Relaxed structures from a DFT study of TiF4 adsorbed on TiN(111), with a full layer of NH in the places of the next N

They can include metastable forms and reference structures, such as a clean host or a free molecule. Learned potentials proposed many of the starting structures, and made any amorphous part.

A slab (F4H12N48O12Ti49), relaxed in r2SCAN+rVV10 with the first 48 atoms held:
125
Lattice="10.3475 0 0 -5.1737 8.9612 0 0 0 27" pbc="T T F"
O 1.725 0 5
O 6.898 0 5
O -0.862 1.494 5
O 4.311 1.494 5
O 1.725 2.987 5
O 6.898 2.987 5
O -0.862 4.481 5
O 4.311 4.481 5
O -3.449 5.974 5
O 1.725 5.974 5
O -0.862 7.468 5
O 4.311 7.468 5
Ti 3.449 0 5.95
Ti 8.623 0 5.95
Ti 0.862 1.494 5.95
Ti 6.036 1.494 5.95
Ti -1.725 2.987 5.95
Ti 3.449 2.987 5.95
Ti 0.862 4.481 5.95
Ti 6.036 4.481 5.95
Ti -1.725 5.974 5.95
Ti 3.449 5.974 5.95
Ti -4.311 7.468 5.95
Ti 0.862 7.468 5.95
N 0 0 7.17
N 5.174 0 7.17
N 2.587 1.494 7.17
N 7.761 1.494 7.17
N 0 2.987 7.17
N 5.174 2.987 7.17
N -2.587 4.481 7.17
N 2.587 4.481 7.17
N 0 5.974 7.17
N 5.174 5.974 7.17
N -2.587 7.468 7.17
N 2.587 7.468 7.17
Ti 1.725 0 8.389
Ti 6.898 0 8.389
Ti -0.862 1.494 8.389
Ti 4.311 1.494 8.389
Ti 1.725 2.987 8.389
Ti 6.898 2.987 8.389
Ti -0.862 4.481 8.389
Ti 4.311 4.481 8.389
Ti -3.449 5.974 8.389
Ti 1.725 5.974 8.389
Ti -0.862 7.468 8.389
Ti 4.311 7.468 8.389
N 3.456 0 9.611
N 8.624 0 9.609
N 0.864 1.495 9.61
N 6.038 1.494 9.609
N -1.727 2.994 9.611
N 3.45 2.987 9.611
N 0.861 4.48 9.614
N 6.034 4.485 9.614
N -1.727 5.976 9.613
N 3.448 5.969 9.609
N -4.311 7.469 9.61
N 0.862 7.465 9.609
Ti 0.004 0.003 10.823
Ti 2.587 1.492 10.834
Ti 7.765 1.502 10.827
Ti -0.007 2.982 10.838
Ti 5.176 2.986 10.826
Ti -2.587 4.485 10.84
Ti 2.587 4.473 10.838
Ti -0.003 5.976 10.831
Ti 5.169 5.988 10.844
Ti -2.592 7.474 10.836
Ti 2.591 7.461 10.83
Ti 0.017 8.96 10.838
N -0.859 1.493 12.048
N 4.317 1.495 12.048
N 4.315 7.463 12.045
N 1.721 8.957 12.042
N 1.718 0.001 12.052
N 1.728 2.988 12.05
N 6.902 2.986 12.056
N -0.864 4.48 12.057
N 4.313 4.481 12.053
N -3.458 5.989 12.061
N 1.723 5.973 12.055
N -0.862 7.466 12.051
Ti 3.401 8.936 13.187
Ti 3.459 0.004 13.275
Ti 0.91 1.525 13.263
Ti 6.048 1.496 13.293
Ti -1.72 2.987 13.31
Ti 3.459 2.987 13.301
Ti 0.855 4.477 13.295
Ti 6.031 4.488 13.295
Ti -1.733 5.983 13.299
Ti 3.443 5.978 13.311
Ti 0.863 7.462 13.313
Ti 6.035 7.464 13.291
N 2.606 1.505 14.333
N 5.165 5.971 14.343
N -2.593 7.471 14.344
N 2.584 7.468 14.339
N 5.176 0 14.353
N 7.787 1.475 14.36
N 0.001 2.982 14.352
N 5.182 2.983 14.355
N 2.585 4.477 14.352
N 7.757 4.48 14.354
N -0.009 5.973 14.358
N 0.029 0.054 14.55
H 9.58 0.667 14.838
H 2.574 1.369 15.344
H 2.693 7.587 15.347
H 7.71 1.415 15.374
H 0.029 2.892 15.368
H 5.17 2.975 15.371
H 2.578 4.465 15.368
H 7.748 4.485 15.37
H -0.005 5.955 15.373
H 5.226 6.022 15.36
H -2.559 7.519 15.361
H -0.042 8.96 15.369
Ti -4.867 8.777 16.491
F 2.116 0.089 16.741
F 5.79 7.029 16.927
F 3.7 8.486 16.855
F 0.05 1.536 17.038

A slab (F4H12N48O12Ti49), relaxed in rev-vdW-DF2 with the first 48 atoms held:
125
Lattice="10.362 0 0 -5.181 8.9737 0 0 0 27.0378" pbc="T T F"
O 1.727 0 5.007
O 6.908 0 5.007
O -0.863 1.496 5.007
O 4.317 1.496 5.007
O 1.727 2.991 5.007
O 6.908 2.991 5.007
O -0.863 4.487 5.007
O 4.317 4.487 5.007
O -3.454 5.982 5.007
O 1.727 5.982 5.007
O -0.863 7.479 5.007
O 4.317 7.479 5.007
Ti 3.454 0 5.958
Ti 8.635 0 5.958
Ti 0.863 1.496 5.958
Ti 6.045 1.496 5.958
Ti -1.727 2.991 5.958
Ti 3.454 2.991 5.958
Ti 0.863 4.487 5.958
Ti 6.045 4.487 5.958
Ti -1.727 5.982 5.958
Ti 3.454 5.982 5.958
Ti -4.317 7.479 5.958
Ti 0.863 7.479 5.958
N 0 0 7.18
N 5.181 0 7.18
N 2.591 1.496 7.18
N 7.772 1.496 7.18
N 0 2.991 7.18
N 5.181 2.991 7.18
N -2.591 4.487 7.18
N 2.591 4.487 7.18
N 0 5.982 7.18
N 5.181 5.982 7.18
N -2.591 7.479 7.18
N 2.591 7.479 7.18
Ti 1.727 0 8.401
Ti 6.908 0 8.401
Ti -0.863 1.496 8.401
Ti 4.317 1.496 8.401
Ti 1.727 2.991 8.401
Ti 6.908 2.991 8.401
Ti -0.863 4.487 8.401
Ti 4.317 4.487 8.401
Ti -3.454 5.982 8.401
Ti 1.727 5.982 8.401
Ti -0.863 7.479 8.401
Ti 4.317 7.479 8.401
N 3.453 0.002 9.624
N 8.639 0 9.625
N 0.86 1.502 9.624
N 6.044 1.495 9.625
N 3.452 2.993 9.624
N 8.633 2.991 9.623
N 0.863 4.489 9.623
N 6.041 4.483 9.623
N -1.728 5.983 9.623
N 3.458 5.983 9.625
N -4.316 7.479 9.624
N 0.87 7.479 9.624
Ti 7.773 1.494 10.845
Ti 2.591 4.492 10.845
Ti 7.765 4.49 10.848
Ti 0.002 5.99 10.845
Ti -2.589 7.481 10.842
Ti 2.597 7.479 10.85
Ti 0.001 8.969 10.849
Ti 0.01 0.001 10.852
Ti 2.586 1.496 10.85
Ti -0.008 3.004 10.856
Ti 5.174 2.985 10.855
Ti 5.193 5.984 10.855
N 1.729 -0.001 12.069
N 6.909 0 12.068
N -0.864 1.496 12.069
N 4.315 1.499 12.066
N 1.725 2.996 12.068
N 6.907 2.989 12.069
N -0.867 4.484 12.063
N 4.317 4.489 12.069
N -3.455 5.984 12.065
N 1.727 5.985 12.068
N -0.869 7.48 12.064
N 4.337 7.478 12.072
Ti -1.724 5.925 13.237
Ti 8.644 0.002 13.307
Ti 3.459 0.058 13.264
Ti 0.861 1.502 13.313
Ti 6.041 1.492 13.311
Ti 3.445 3.002 13.317
Ti 8.626 2.989 13.322
Ti 0.86 4.498 13.309
Ti 6.042 4.486 13.316
Ti 3.462 5.987 13.308
Ti -4.313 7.477 13.297
Ti 0.867 7.484 13.301
N 0.005 0.005 14.363
N 2.59 1.513 14.368
N 7.769 1.489 14.382
N -0.003 2.996 14.38
N 5.177 2.989 14.38
N 2.584 4.496 14.382
N 7.772 4.477 14.369
N -0.016 5.995 14.378
N 5.184 5.977 14.366
N 2.594 7.479 14.377
N -0.008 8.971 14.374
N -2.561 7.497 14.577
H -1.547 7.343 14.82
H 2.565 1.403 15.392
H 7.761 1.479 15.407
H 0.002 2.977 15.404
H 5.177 2.988 15.405
H 2.583 4.487 15.407
H -2.605 4.595 15.393
H -0.014 5.986 15.406
H 5.176 6.074 15.39
H 2.586 7.475 15.402
H -0.045 8.925 15.401
H 5.164 8.873 15.386
Ti -2.847 7.531 16.544
F 5.673 7.503 16.773
F -1.014 7.554 16.864
F 2.289 0.317 17.06
F -2.837 5.774 17.068

A slab (F4H12N48O12Ti49), relaxed in vdW-DF2 with the first 48 atoms held:
125
Lattice="10.6041 0 0 -5.3021 9.1834 0 0 0 27.6696" pbc="T T F"
O 1.768 0 5.124
O 7.069 0 5.124
O -0.883 1.531 5.124
O 4.418 1.531 5.124
O 1.768 3.061 5.124
O 7.069 3.061 5.124
O -0.883 4.592 5.124
O 4.418 4.592 5.124
O -3.535 6.122 5.124
O 1.768 6.122 5.124
O -0.883 7.653 5.124
O 4.418 7.653 5.124
Ti 3.534 0 6.098
Ti 8.837 0 6.098
Ti 0.883 1.531 6.098
Ti 6.186 1.531 6.098
Ti -1.768 3.061 6.098
Ti 3.534 3.061 6.098
Ti 0.883 4.592 6.098
Ti 6.186 4.592 6.098
Ti -1.768 6.122 6.098
Ti 3.534 6.122 6.098
Ti -4.418 7.653 6.098
Ti 0.883 7.653 6.098
N 0 0 7.348
N 5.302 0 7.348
N 2.651 1.531 7.348
N 7.953 1.531 7.348
N 0 3.061 7.348
N 5.302 3.061 7.348
N -2.651 4.592 7.348
N 2.651 4.592 7.348
N 0 6.122 7.348
N 5.302 6.122 7.348
N -2.651 7.653 7.348
N 2.651 7.653 7.348
Ti 1.768 0 8.597
Ti 7.069 0 8.597
Ti -0.883 1.531 8.597
Ti 4.418 1.531 8.597
Ti 1.768 3.061 8.597
Ti 7.069 3.061 8.597
Ti -0.883 4.592 8.597
Ti 4.418 4.592 8.597
Ti -3.535 6.122 8.597
Ti 1.768 6.122 8.597
Ti -0.883 7.653 8.597
Ti 4.418 7.653 8.597
N 3.534 0.002 9.848
N 8.84 0.001 9.85
N 0.88 1.537 9.849
N 6.185 1.529 9.85
N 3.533 3.062 9.849
N 8.834 3.06 9.846
N 0.884 4.594 9.846
N 6.181 4.587 9.846
N -1.768 6.124 9.846
N 3.54 6.123 9.85
N -4.417 7.654 9.848
N 0.891 7.655 9.847
Ti 0.011 0.001 11.107
Ti 2.646 1.53 11.105
Ti 7.955 1.53 11.097
Ti -0.012 3.08 11.112
Ti 5.294 3.055 11.109
Ti 2.651 4.596 11.094
Ti 7.942 4.594 11.096
Ti 0.006 6.134 11.091
Ti 5.318 6.124 11.113
Ti -2.65 7.659 11.091
Ti 2.655 7.654 11.101
Ti -0.002 9.175 11.105
N 7.068 -0.001 12.346
N 4.415 1.532 12.347
N 9.719 1.531 12.348
N 1.765 3.067 12.345
N 7.068 3.059 12.348
N -0.888 4.59 12.338
N 4.418 4.594 12.348
N -3.536 6.124 12.344
N 1.765 6.125 12.346
N -0.891 7.654 12.342
N 4.438 7.652 12.352
N -3.53 9.18 12.352
Ti -1.759 6.049 13.517
Ti 8.847 0 13.622
Ti 3.534 0.064 13.593
Ti 0.876 1.541 13.626
Ti 6.178 1.521 13.629
Ti 3.524 3.076 13.631
Ti 8.823 3.053 13.645
Ti 0.883 4.607 13.627
Ti 6.185 4.587 13.639
Ti 3.548 6.128 13.624
Ti -4.415 7.65 13.616
Ti 0.885 7.657 13.624
N 0.001 0.01 14.672
N 7.95 1.523 14.697
N 2.645 1.558 14.68
N -0.005 3.067 14.693
N 5.296 3.059 14.693
N 2.644 4.601 14.695
N 7.952 4.585 14.683
N -0.015 6.132 14.688
N 5.301 6.112 14.68
N 2.654 7.653 14.688
N -0.002 9.182 14.685
N -2.634 7.711 14.928
H -1.688 7.372 15.185
H 2.617 1.479 15.7
H 7.938 1.509 15.717
H 0.005 3.056 15.713
H 5.294 3.053 15.714
H 2.644 4.6 15.715
H -2.649 4.695 15.7
H -0.012 6.117 15.71
H 5.31 6.2 15.698
H 2.651 7.65 15.709
H -0.055 9.123 15.705
H 5.282 9.113 15.691
Ti -2.919 7.793 16.935
F 5.815 7.695 17.116
F -1.063 7.885 17.255
F 2.259 0.402 17.425
F -2.847 6.01 17.458
